Relaxed structures from a DFT study of Hg on Al's site in AlN (P63mc)

They can include metastable forms and reference structures, such as a clean host or a free molecule. Learned potentials proposed many of the starting structures, and made any amorphous part.

A periodic cell (Al79HgN80, net moment 1 μB), relaxed in HSE06:
160
Lattice="-12.4285 0 0 6.2142 -5.3817 9.9579 -1.5536 13.4542 0" pbc="T T T"
Al -12.455 1.848 0.001
Al -9.296 1.846 0
Al -7.75 4.499 0.003
Al -4.664 4.479 0.001
Al -1.568 4.503 0.001
Al -9.309 7.153 0.002
Al -6.21 7.178 0.001
Al -3.123 7.158 0.003
Al -9.273 12.553 -0.001
Al -6.214 12.562 0.003
N -7.761 -0.897 1.904
N -4.66 -0.892 1.903
N -1.56 -0.896 1.903
N -9.316 1.803 1.904
N -6.215 1.791 1.898
N -3.106 1.793 1.899
N -0.005 1.804 1.905
N -10.876 4.483 1.898
N -7.76 4.488 1.905
N -4.661 4.482 1.903
N -1.558 4.488 1.901
N -9.317 7.165 1.904
N -6.212 7.176 1.904
N -3.112 7.167 1.904
N -0.001 7.175 1.898
N -10.871 9.856 1.901
N -7.766 9.866 1.901
N -4.661 9.868 1.901
N -1.557 9.857 1.901
N -10.874 -0.897 2.193
Al -7.767 0.898 2.492
Al -4.66 0.899 2.491
Al -1.554 0.899 2.493
Al -10.875 0.967 2.527
Al -9.318 3.6 2.488
Al -6.212 3.583 2.487
Al -3.106 3.587 2.489
Al -0.006 3.601 2.492
Al -10.877 6.276 2.485
Al -7.761 6.278 2.495
Al -4.664 6.274 2.494
Al -1.554 6.279 2.488
Al -9.314 8.958 2.484
Al -6.213 8.968 2.49
Al -3.114 8.96 2.485
Al 0 8.966 2.491
Al -10.816 11.624 2.526
Al -1.612 11.625 2.526
Al -7.758 11.66 2.49
Al -4.669 11.662 2.49
N -9.311 -1.801 4.414
N -6.213 -1.789 4.387
N -3.108 -1.789 4.387
N -0.011 -1.801 4.415
N -7.769 0.898 4.391
N -4.66 0.897 4.391
N -1.552 0.898 4.392
N 1.552 0.911 4.415
N -9.324 3.589 4.386
N -6.214 3.581 4.382
N -3.103 3.585 4.386
N -0.001 3.592 4.392
N -7.765 6.279 4.397
N -4.663 6.276 4.397
N -1.552 6.277 4.385
N 1.551 6.277 4.383
N -9.324 8.969 4.38
N -6.214 8.969 4.394
N -3.105 8.969 4.381
N 0 8.97 4.39
Al -7.76 -0.892 4.99
Al -4.66 -0.897 4.981
Al -1.562 -0.892 4.99
Al 1.553 -0.897 4.981
Al -9.314 1.801 4.99
Al -6.213 1.792 4.98
Al -3.107 1.793 4.98
Al -0.009 1.803 4.992
Al -7.766 4.477 4.969
Al -4.66 4.474 4.969
Al -1.556 4.487 4.981
Al 1.554 4.487 4.981
Al -9.327 7.176 4.967
Al -6.213 7.176 4.99
Al -3.102 7.176 4.968
Al 0 7.173 4.977
Al -7.774 9.87 4.968
Al -4.654 9.871 4.969
Al -1.555 9.855 4.99
Al 1.554 9.855 4.99
N -6.231 -3.576 6.857
N -3.09 -3.576 6.858
N 0.002 -3.59 6.884
N 3.105 -3.589 6.884
N -7.771 -0.892 6.882
N -4.66 -0.9 6.881
N -1.549 -0.893 6.882
N 1.553 -0.898 6.878
N -6.214 1.787 6.879
N -3.104 1.786 6.877
N 0 1.797 6.885
N 3.105 1.79 6.882
N -7.769 4.463 6.858
N -4.658 4.462 6.858
N -1.555 4.485 6.881
N 1.555 4.486 6.881
N -9.337 7.184 6.856
N -6.214 7.176 6.91
N -3.092 7.183 6.857
N 0 7.177 6.872
Al -7.804 6.256 7.438
Al -4.624 6.254 7.438
Al -6.214 9.015 7.439
Al -6.219 -1.788 7.472
Al -3.101 -1.788 7.473
Al 0.001 -1.795 7.469
Al 3.106 -1.793 7.468
Al -7.77 0.899 7.473
Al -4.659 0.895 7.47
Al -1.551 0.898 7.474
Al 1.552 0.895 7.47
Al -6.214 3.583 7.462
Al -3.104 3.578 7.471
Al 0 3.591 7.474
Al 3.104 3.582 7.474
Al -1.549 6.28 7.47
Al 1.549 6.281 7.47
Al -3.108 8.968 7.465
Al 0 8.966 7.471
Al 3.108 8.969 7.465
N -4.661 -4.195 9.296
N -4.422 6.134 9.296
N 4.42 6.135 9.294
N -1.553 -4.484 9.369
N 1.554 -4.481 9.37
N 4.659 -4.481 9.369
N 0.003 -1.797 9.37
N 3.103 -1.791 9.369
N -6.24 -1.748 9.368
N -3.081 -1.748 9.371
N -4.66 0.899 9.369
N -1.538 0.897 9.371
N 1.546 0.883 9.369
N 4.652 0.906 9.371
N -3.081 3.543 9.369
N 3.079 3.546 9.371
N -6.215 3.583 9.366
N 0.002 3.585 9.371
N -1.518 6.278 9.368
N 1.518 6.28 9.367
Hg -6.215 7.182 9.883
Al 0.002 -3.588 9.955
Al 3.105 -3.584 9.955
Al -4.662 -0.894 9.952
Al -6.215 1.79 9.954
Al -4.631 4.434 9.955
Al 4.63 4.436 9.955
Al -1.55 4.482 9.952
Al 1.55 4.486 9.953
Al 3.059 7.173 9.957

A periodic cell (Al79HgN80, charge +1, net moment 2 μB), relaxed in HSE06:
160
Lattice="-12.4285 0 0 6.2142 -5.3817 9.9579 -1.5536 13.4542 0" pbc="T T T"
Al -12.484 1.877 0.012
Al -9.296 1.86 0.006
Al -7.751 4.497 0.005
Al -4.666 4.484 0.003
Al -1.574 4.511 0.002
Al -9.303 7.146 0.003
Al -6.208 7.177 0.004
Al -3.118 7.165 0.003
Al -10.835 9.775 0.01
Al -1.554 9.788 0.018
Al -4.659 9.867 0.002
Al -9.257 12.55 0.007
Al -6.207 12.563 0.001
Al -3.164 12.598 0.022
N -7.765 -0.902 1.899
N -4.656 -0.894 1.897
N -1.551 -0.891 1.904
N -9.324 1.799 1.9
N -6.219 1.786 1.895
N -3.108 1.793 1.898
N -0.008 1.808 1.906
N -10.877 4.484 1.898
N -7.763 4.485 1.906
N -4.662 4.483 1.903
N -1.56 4.491 1.901
N -9.315 7.164 1.906
N -6.21 7.177 1.908
N -3.109 7.174 1.904
N 0.001 7.176 1.899
N -10.868 9.852 1.903
N -7.764 9.866 1.901
N -4.656 9.871 1.903
N -1.549 9.862 1.902
N -10.872 -0.897 2.161
Al -7.77 0.897 2.493
Al -4.662 0.899 2.49
Al -1.557 0.907 2.502
Al -10.882 0.971 2.535
Al -9.321 3.6 2.49
Al -6.213 3.581 2.484
Al -3.107 3.588 2.488
Al -0.007 3.607 2.497
Al -10.875 6.276 2.487
Al -7.759 6.277 2.496
Al -4.661 6.275 2.493
Al -1.554 6.28 2.49
Al -9.309 8.955 2.488
Al -6.21 8.969 2.491
Al -3.112 8.962 2.492
Al 0.005 8.961 2.502
Al -10.815 11.617 2.534
Al -1.608 11.627 2.535
Al -7.756 11.659 2.49
Al -4.667 11.663 2.495
N -9.314 -1.8 4.414
N -6.214 -1.786 4.383
N -3.105 -1.787 4.388
N -0.007 -1.799 4.415
N -7.772 0.897 4.389
N -4.66 0.896 4.387
N -1.551 0.898 4.394
N 1.551 0.908 4.415
N -9.324 3.587 4.386
N -6.214 3.578 4.379
N -3.101 3.582 4.384
N 0 3.591 4.393
N -7.762 6.279 4.404
N -4.659 6.276 4.399
N -1.55 6.278 4.387
N 1.552 6.277 4.385
N -9.325 8.971 4.382
N -6.213 8.974 4.397
N -3.103 8.971 4.386
N -0.001 8.97 4.395
Al -7.761 -0.89 4.99
Al -4.661 -0.894 4.98
Al -1.56 -0.889 4.994
Al 1.553 -0.896 4.99
Al -9.315 1.799 4.99
Al -6.213 1.789 4.977
Al -3.108 1.792 4.98
Al -0.009 1.804 4.995
Al -7.764 4.472 4.96
Al -4.658 4.468 4.959
Al -1.555 4.485 4.98
Al 1.554 4.486 4.979
Al -9.329 7.179 4.961
Al -6.207 7.18 4.973
Al -3.098 7.176 4.967
Al 0.001 7.172 4.978
Al -7.777 9.876 4.962
Al -4.653 9.875 4.969
Al -1.553 9.856 4.995
Al 1.553 9.856 4.993
N -6.238 -3.569 6.852
N -3.095 -3.575 6.864
N -0.002 -3.591 6.889
N 3.101 -3.587 6.886
N -7.775 -0.89 6.881
N -4.662 -0.899 6.879
N -1.549 -0.894 6.884
N 1.551 -0.897 6.883
N -6.214 1.785 6.877
N -3.103 1.782 6.876
N 0.001 1.797 6.887
N 3.106 1.794 6.883
N -7.764 4.467 6.858
N -4.655 4.454 6.852
N -1.552 4.482 6.88
N 1.558 4.487 6.88
N -9.33 7.187 6.859
N -6.203 7.183 6.911
N -3.092 7.178 6.864
N 0.004 7.177 6.876
Al -4.621 6.239 7.405
Al -7.788 6.264 7.374
Al -6.227 9.027 7.41
Al -6.223 -1.779 7.468
Al -3.103 -1.782 7.468
Al 0 -1.794 7.472
Al 3.104 -1.79 7.47
Al -7.77 0.9 7.471
Al -4.658 0.895 7.467
Al -1.549 0.897 7.474
Al 1.552 0.897 7.472
Al -6.209 3.576 7.455
Al -3.097 3.57 7.466
Al 0.004 3.589 7.472
Al 3.106 3.584 7.463
Al -1.543 6.274 7.461
Al 1.553 6.28 7.458
Al -3.111 8.968 7.463
Al -0.002 8.967 7.47
Al 3.103 8.978 7.46
N -4.7 -4.193 9.291
N -4.438 6.101 9.292
N 4.446 6.15 9.28
N -1.57 -4.494 9.37
N 1.55 -4.485 9.37
N 4.655 -4.47 9.367
N -3.092 -1.752 9.368
N 0 -1.8 9.373
N 3.1 -1.787 9.37
N -6.244 -1.738 9.365
N -4.656 0.9 9.368
N -1.535 0.894 9.372
N 1.551 0.892 9.372
N 4.652 0.913 9.37
N -3.072 3.538 9.367
N -6.206 3.577 9.363
N 0.012 3.586 9.372
N 3.098 3.574 9.367
N -1.517 6.268 9.363
N 1.55 6.279 9.362
Hg -6.097 7.253 9.869
Al -0.003 -3.59 9.955
Al 3.093 -3.574 9.957
Al -4.666 -0.887 9.955
Al -6.212 1.779 9.956
Al -1.542 4.471 9.955

A periodic cell (Al79HgN80, charge -1), relaxed in HSE06:
160
Lattice="-12.4285 0 0 6.2142 -5.3817 9.9579 -1.5536 13.4542 0" pbc="T T T"
Al -12.435 1.83 0.003
Al -9.315 1.828 0.002
Al -7.752 4.494 0
Al -1.565 4.498 0
Al -12.429 7.178 -0.001
Al -9.313 7.157 0.003
Al -3.12 7.162 -0.001
Al -9.296 12.545 0
Al -3.132 12.547 0.001
Al -6.214 12.561 0.007
Hg -12.427 12.562 0.065
N -7.768 -0.902 1.91
N -4.66 -0.894 1.907
N -1.553 -0.9 1.91
N -9.323 1.798 1.911
N -6.217 1.788 1.899
N -3.104 1.791 1.902
N 0.002 1.8 1.913
N -10.877 4.485 1.901
N -7.762 4.485 1.902
N -4.66 4.479 1.897
N -1.557 4.487 1.902
N -9.32 7.168 1.903
N -6.211 7.176 1.897
N -3.111 7.169 1.901
N 0 7.179 1.901
N -10.872 9.865 1.905
N -7.768 9.867 1.899
N -4.661 9.869 1.9
N -1.556 9.865 1.906
N -10.875 -0.897 2.276
Al -7.775 0.892 2.493
Al -4.66 0.898 2.491
Al -1.546 0.893 2.494
Al -9.321 3.591 2.488
Al -6.214 3.581 2.482
Al -3.105 3.585 2.486
Al -0.003 3.592 2.494
Al -10.877 6.278 2.487
Al -7.763 6.278 2.487
Al -4.662 6.274 2.486
Al -1.553 6.28 2.486
Al -9.322 8.966 2.483
Al -6.213 8.971 2.484
Al -3.108 8.967 2.482
Al 0 8.977 2.492
Al -7.767 11.662 2.49
Al -4.661 11.664 2.491
Al -10.875 0.922 2.555
Al -10.855 11.646 2.554
Al -1.574 11.647 2.554
N -6.209 -1.789 4.388
N -3.112 -1.789 4.389
N -7.77 0.897 4.397
N -4.66 0.897 4.392
N -1.552 0.897 4.399
N -9.322 3.593 4.387
N -6.213 3.58 4.375
N -3.103 3.585 4.384
N -0.004 3.597 4.397
N -7.765 6.278 4.383
N -4.662 6.273 4.383
N -1.552 6.278 4.383
N 1.55 6.277 4.383
N -9.322 8.965 4.377
N -6.214 8.971 4.382
N -3.108 8.965 4.377
N 0 8.97 4.396
N -9.286 -1.816 4.451
N -0.036 -1.816 4.451
N 1.552 0.939 4.452
Al 1.553 -0.898 4.935
Al -7.756 -0.896 5.001
Al -4.661 -0.899 4.983
Al -1.566 -0.896 5.001
Al -9.315 1.806 5
Al -6.214 1.792 4.981
Al -3.106 1.793 4.981
Al -0.007 1.807 5.002
Al -7.764 4.48 4.966
Al -4.662 4.475 4.965
Al -1.557 4.49 4.982
Al 1.555 4.487 4.983
Al -9.324 7.176 4.965
Al -6.213 7.176 4.978
Al -3.105 7.176 4.965
Al 0 7.175 4.979
Al -7.773 9.868 4.966
Al -4.655 9.869 4.966
Al -1.561 9.852 5
Al 1.56 9.852 5
N -7.765 4.465 6.849
N -4.661 4.463 6.848
N -9.334 7.184 6.849
N -3.093 7.183 6.848
N -6.231 -3.579 6.851
N -3.089 -3.578 6.851
N 0.002 -3.598 6.895
N 3.106 -3.597 6.896
N -7.763 -0.89 6.894
N -4.66 -0.901 6.885
N -1.557 -0.891 6.894
N 1.553 -0.898 6.867
N -6.212 1.789 6.881
N -3.107 1.79 6.88
N -0.007 1.802 6.897
N 3.113 1.796 6.894
N -1.557 4.487 6.883
N 1.556 4.487 6.883
N -6.213 7.176 6.873
N 0 7.173 6.876
Al -7.788 6.265 7.442
Al -4.639 6.263 7.442
Al -6.214 8.997 7.443
Al -6.216 -1.797 7.479
Al -3.105 -1.797 7.479
Al 0.003 -1.795 7.458
Al 3.104 -1.793 7.458
Al -7.766 0.9 7.478
Al -4.66 0.894 7.472
Al -1.555 0.899 7.479
Al 1.553 0.892 7.458
Al -6.213 3.589 7.463
Al -3.111 3.585 7.474
Al -0.001 3.595 7.477
Al 3.112 3.59 7.479
Al -1.556 6.284 7.474
Al 1.556 6.284 7.474
Al -3.113 8.964 7.468
Al 0 8.962 7.478
Al 3.113 8.965 7.469
N -4.661 -4.206 9.269
N -4.428 6.139 9.267
N 4.428 6.14 9.268
N -1.556 -4.485 9.371
N 1.554 -4.482 9.377
N 4.663 -4.483 9.372
N -6.238 -1.755 9.375
N -3.084 -1.754 9.376
N 0.003 -1.798 9.366
N 3.104 -1.793 9.366
N -4.661 0.897 9.372
N -1.542 0.898 9.375
N 1.547 0.884 9.365
N 4.656 0.905 9.376
N -3.085 3.545 9.371
N -6.214 3.584 9.366
N 0.002 3.59 9.373
N 3.083 3.551 9.375
N -1.52 6.282 9.371
N 1.521 6.284 9.371
Al -0.003 -3.591 9.954
Al 3.11 -3.587 9.955
Al -4.662 -0.899 9.955
Al 1.551 -0.904 9.952
Al 0.005 1.797 9.953
Al -4.636 4.459 9.955
Al -1.555 4.487 9.952
Al 1.555 4.491 9.954
Al 4.637 4.461 9.956

A periodic cell (Al79HgN80, net moment 1 μB), relaxed in HSE06:
160
Lattice="-12.4285 0 0 6.2142 -5.3817 9.9579 -1.5536 13.4542 0" pbc="T T T"
Al -12.453 1.849 -0.001
Al -7.748 4.5 0.002
Al -4.662 4.48 0
Al -1.566 4.504 -0.001
Al -9.307 7.154 0
Al -6.208 7.179 -0.001
Al -3.121 7.159 0.001
Al -6.212 12.563 0.001
N -7.759 -0.896 1.902
N -4.658 -0.89 1.902
N -1.558 -0.895 1.902
N -9.314 1.804 1.902
N -6.213 1.792 1.897
N -3.104 1.794 1.898
N -0.003 1.805 1.903
N -10.874 4.484 1.896
N -7.758 4.489 1.904
N -4.659 4.483 1.901
N -1.557 4.489 1.899
N -9.315 7.166 1.902
N -6.21 7.177 1.902
N -3.11 7.168 1.903
N 0.001 7.176 1.896
N -10.869 9.857 1.899
N -7.764 9.867 1.899
N -4.66 9.869 1.9
N -1.555 9.858 1.9
N -10.873 -0.895 2.191
Al -7.765 0.899 2.491
Al -4.658 0.9 2.489
Al -1.553 0.9 2.491
Al -10.873 0.968 2.526
Al -9.316 3.601 2.487
Al -6.211 3.584 2.485
Al -3.105 3.588 2.487
Al -0.004 3.602 2.491
Al -10.875 6.277 2.484
Al -7.759 6.279 2.494
Al -4.662 6.275 2.493
Al -1.553 6.28 2.487
Al -9.313 8.959 2.483
Al -6.211 8.969 2.488
Al -3.113 8.961 2.484
Al 0.002 8.967 2.489
Al -10.814 11.625 2.524
Al -1.61 11.626 2.525
Al -7.757 11.661 2.488
Al -4.667 11.663 2.488
N -9.309 -1.8 4.413
N -6.211 -1.788 4.385
N -3.106 -1.788 4.385
N -0.009 -1.8 4.413
N -7.767 0.899 4.39
N -4.658 0.898 4.389
N -1.55 0.899 4.39
N 1.554 0.912 4.414
N -9.322 3.59 4.384
N -6.212 3.582 4.38
N -3.102 3.586 4.384
N 0 3.593 4.391
N -7.763 6.28 4.396
N -4.661 6.277 4.395
N -1.55 6.278 4.383
N 1.552 6.278 4.381
N -9.322 8.97 4.378
N -6.212 8.97 4.393
N -3.104 8.97 4.379
N 0.002 8.971 4.389
Al -7.758 -0.891 4.988
Al -4.659 -0.896 4.98
Al -1.56 -0.891 4.989
Al 1.555 -0.896 4.979
Al -9.312 1.802 4.988
Al -6.211 1.793 4.979
Al -3.105 1.794 4.978
Al -0.007 1.804 4.99
Al -7.764 4.478 4.967
Al -4.659 4.475 4.967
Al -1.554 4.488 4.98
Al 1.555 4.488 4.98
Al -9.325 7.177 4.966
Al -6.212 7.177 4.989
Al -3.1 7.177 4.966
Al 0.002 7.174 4.975
Al -7.772 9.871 4.966
Al -4.653 9.872 4.967
Al -1.553 9.856 4.988
Al 1.556 9.856 4.988
N -6.229 -3.575 6.856
N -3.088 -3.575 6.857
N 0.004 -3.589 6.883
N 3.107 -3.587 6.883
N -7.769 -0.891 6.88
N -4.658 -0.899 6.88
N -1.547 -0.892 6.88
N 1.555 -0.897 6.877
N -6.212 1.788 6.878
N -3.102 1.787 6.875
N 0.001 1.798 6.884
N 3.107 1.791 6.88
N -7.767 4.464 6.856
N -4.657 4.463 6.856
N -1.553 4.486 6.88
N 1.556 4.487 6.879
N -9.335 7.185 6.855
N -6.212 7.177 6.909
N -3.09 7.184 6.855
N 0.002 7.178 6.871
Al -7.802 6.257 7.437
Al -4.622 6.255 7.437
Al -6.212 9.016 7.437
Al -6.217 -1.787 7.47
Al -3.1 -1.787 7.472
Al 0.003 -1.794 7.467
Al 3.108 -1.792 7.467
Al -7.768 0.9 7.471
Al -4.657 0.896 7.468
Al -1.549 0.899 7.472
Al 1.553 0.896 7.468
Al -6.212 3.584 7.461
Al -3.102 3.579 7.47
Al 0.002 3.592 7.472
Al 3.105 3.583 7.472
Al -1.547 6.281 7.468
Al 1.551 6.282 7.468
Al -3.106 8.969 7.463
Al 0.002 8.967 7.469
Al 3.109 8.97 7.463
N -4.66 -4.194 9.294
N -4.42 6.135 9.294
N 4.423 6.137 9.293
N -1.551 -4.483 9.367
N 1.556 -4.48 9.369
N 4.661 -4.48 9.367
N 0.005 -1.796 9.368
N 3.105 -1.79 9.368
N -6.238 -1.747 9.367
N -3.079 -1.747 9.369
N -4.658 0.9 9.368
N -1.536 0.898 9.369
N 1.547 0.884 9.368
N 4.654 0.907 9.369
N -3.079 3.544 9.368
N 3.081 3.547 9.369
N -6.213 3.584 9.365
N 0.004 3.586 9.369
N -1.516 6.279 9.366
N 1.52 6.281 9.366
Hg -6.212 7.184 9.882
Al 0.004 -3.587 9.953
Al 3.107 -3.583 9.954
Al -3.079 -3.534 9.957
Al -4.66 -0.893 9.951
Al -6.214 1.791 9.952
Al -4.629 4.435 9.953
Al 4.632 4.437 9.954
Al -1.549 4.483 9.951
Al 1.552 4.487 9.952
Al -3.057 7.172 9.956
Al 3.061 7.174 9.955

A periodic cell (Al79HgN80, charge -1), relaxed in HSE06:
160
Lattice="-12.4285 0 0 6.2142 -5.3817 9.9579 -1.5536 13.4542 0" pbc="T T T"
Al -12.435 1.83 0
Al -9.313 7.157 0
Al -6.214 12.562 0.004
Hg -12.427 12.562 0.062
N -7.768 -0.902 1.907
N -4.66 -0.894 1.904
N -1.553 -0.9 1.907
N -9.323 1.798 1.908
N -6.217 1.788 1.896
N -3.104 1.791 1.899
N 0.002 1.8 1.91
N -10.876 4.485 1.898
N -7.762 4.485 1.899
N -4.66 4.479 1.894
N -1.557 4.487 1.899
N -9.319 7.168 1.9
N -6.211 7.176 1.894
N -3.11 7.169 1.898
N 0 7.179 1.898
N -10.872 9.865 1.902
N -7.767 9.867 1.896
N -4.66 9.869 1.897
N -1.556 9.865 1.903
N -10.875 -0.897 2.272
Al -7.775 0.892 2.49
Al -4.66 0.898 2.488
Al -1.546 0.893 2.491
Al -9.321 3.591 2.485
Al -6.214 3.581 2.479
Al -3.105 3.585 2.483
Al -0.003 3.592 2.491
Al -10.877 6.278 2.484
Al -7.763 6.278 2.484
Al -4.662 6.274 2.483
Al -1.553 6.28 2.483
Al -9.321 8.966 2.48
Al -6.213 8.971 2.481
Al -3.107 8.967 2.479
Al 0 8.977 2.489
Al -7.766 11.662 2.487
Al -4.661 11.664 2.488
Al -10.875 0.922 2.553
Al -10.855 11.646 2.551
Al -1.574 11.647 2.551
N -9.286 -1.816 4.448
N -6.209 -1.789 4.385
N -3.112 -1.789 4.386
N -0.035 -1.816 4.448
N -7.769 0.897 4.394
N -4.66 0.897 4.389
N -1.551 0.897 4.396
N 1.553 0.939 4.45
N -9.322 3.593 4.384
N -6.213 3.58 4.372
N -3.103 3.585 4.381
N -0.004 3.597 4.394
N -7.765 6.278 4.381
N -4.661 6.273 4.38
N -1.551 6.278 4.38
N 1.55 6.277 4.38
N -9.321 8.965 4.375
N -6.213 8.971 4.379
N -3.107 8.965 4.374
N 0 8.97 4.393
Al 1.554 -0.898 4.933
Al -7.756 -0.896 4.998
Al -4.66 -0.899 4.98
Al -1.565 -0.896 4.999
Al -9.314 1.806 4.998
Al -6.214 1.792 4.978
Al -3.106 1.793 4.978
Al -0.007 1.807 4.999
Al -7.764 4.48 4.963
Al -4.662 4.475 4.962
Al -1.557 4.49 4.979
Al 1.555 4.487 4.98
Al -9.323 7.176 4.962
Al -6.213 7.176 4.976
Al -3.105 7.176 4.962
Al 0 7.175 4.976
Al -7.773 9.868 4.963
Al -4.655 9.869 4.963
Al -1.56 9.852 4.997
Al 1.56 9.852 4.998
N -6.231 -3.579 6.848
N -3.089 -3.578 6.848
N -7.765 4.465 6.847
N -4.661 4.463 6.845
N -9.334 7.184 6.846
N -3.093 7.183 6.846
N 0.002 -3.598 6.892
N 3.106 -3.597 6.893
N -7.763 -0.89 6.891
N -4.66 -0.901 6.882
N -1.557 -0.891 6.892
N 1.553 -0.898 6.864
N -6.212 1.789 6.878
N -3.107 1.79 6.877
N -0.007 1.802 6.894
N 3.113 1.796 6.891
N -1.557 4.487 6.88
N 1.556 4.487 6.881
N -6.213 7.176 6.87
N 0 7.173 6.873
Al -7.788 6.265 7.439
Al -4.638 6.263 7.439
Al -6.214 8.997 7.44
Al -6.215 -1.797 7.476
Al -3.105 -1.797 7.477
Al 0.004 -1.795 7.455
Al 3.104 -1.793 7.455
Al -7.765 0.9 7.475
Al -4.66 0.894 7.469
Al -1.555 0.899 7.476
Al 1.553 0.892 7.455
Al -6.213 3.589 7.46
Al -3.111 3.585 7.471
Al 0 3.595 7.474
Al 3.112 3.59 7.476
Al -1.556 6.284 7.471
Al 1.556 6.284 7.471
Al -3.113 8.964 7.465
Al 0.001 8.962 7.475
Al 3.113 8.965 7.466
N -4.661 -4.206 9.266
N -4.427 6.139 9.264
N 4.428 6.14 9.265
N -1.556 -4.485 9.368
N 1.555 -4.482 9.374
N 4.663 -4.483 9.37
N -6.238 -1.755 9.372
N -3.083 -1.754 9.373
N 0.004 -1.798 9.363
N 3.105 -1.793 9.363
N -4.661 0.897 9.369
N -1.541 0.897 9.372
N 1.547 0.884 9.362
N 4.656 0.905 9.373
N -3.085 3.545 9.369
N -6.214 3.584 9.363
N 0.002 3.589 9.371
N 3.083 3.551 9.372
N -1.52 6.282 9.369
N 1.521 6.284 9.368
Al 1.552 -0.904 9.949
Al -1.555 4.487 9.95
Al -3.1 -3.553 9.957
Al -0.003 -3.591 9.951
Al 3.111 -3.587 9.952
Al -4.662 -0.899 9.953
Al -1.538 -0.888 9.955
Al 4.649 -0.884 9.955
Al -6.214 1.796 9.954
Al 0.006 1.797 9.95
Al 3.094 1.78 9.954
Al -4.636 4.459 9.952
Al 1.555 4.491 9.951
Al 4.637 4.461 9.953
Al -3.082 7.163 9.955
Al 3.082 7.165 9.955
